Relaxed surfaces of RuTaO4 (I41md)

Miller indices refer to the conventional cell with roughly a = 6.6 Å, c = 6.1 Å. A slab's termination, or an adsorbate's site, needn't be the most stable one. Unless it was free, the lattice is the bulk crystal's, which may come from another functional.

A (112) slab (40 O, 10 Ru and 10 Ta atoms, net moment 7 μB), relaxed in r2SCAN with the first 20 atoms held:
60
Lattice="5.6146 0 0 0 9.5623 0 0 0 26.495" pbc="T T F"
O 3.412 3.393 11.412
O 0.605 8.56 11.412
O 0.627 3.82 11.525
O 3.434 8.133 11.525
O 4.512 1.003 12.463
O 1.705 1.388 12.463
O 4.604 5.743 12.533
O 1.796 6.21 12.533
Ru 0.538 0 13.214
Ru 3.345 2.391 13.214
Ta 0.606 4.781 13.325
Ta 3.413 7.172 13.325
O 2.148 3.779 13.918
O 4.956 8.174 13.918
O 4.977 3.352 14.032
O 2.17 8.601 14.032
O 0.532 0.962 15.04
O 3.34 1.429 15.04
O 0.441 5.784 14.97
O 3.248 6.169 14.97
O 1.477 1.053 7.519
O 4.285 1.338 7.519
O 1.546 5.789 7.593
O 4.353 6.164 7.593
Ru 2.975 0.218 8.211
Ru 0.168 2.173 8.211
Ta 3.074 4.918 8.422
Ta 0.267 7.035 8.422
O 4.627 3.744 8.853
O 1.82 8.209 8.853
O 1.889 3.349 8.994
O 4.696 8.604 8.994
O 2.986 5.784 10.041
O 0.179 6.169 10.041
O 3.052 0.961 10.062
O 0.245 1.43 10.062
Ru 4.605 4.734 10.72
Ru 1.798 7.218 10.72
Ta 1.852 2.426 10.806
Ta 4.659 9.527 10.806
Ta 2.214 0.083 15.834
Ta 5.021 2.308 15.834
Ru 2.063 4.807 15.759
Ru 4.871 7.146 15.759
O 0.872 3.421 16.427
O 3.679 8.532 16.427
O 3.687 3.749 16.451
O 0.88 8.204 16.451
O 1.939 1.04 17.486
O 4.746 1.35 17.486
O 2.027 5.814 17.589
O 4.834 6.138 17.589
Ta 3.601 4.57 18.133
Ta 0.793 7.383 18.133
Ru 0.737 2.508 18.201
Ru 3.544 9.445 18.201
O 2.296 3.449 18.906
O 5.104 8.504 18.906
O 5.069 3.813 18.993
O 2.262 8.14 18.993
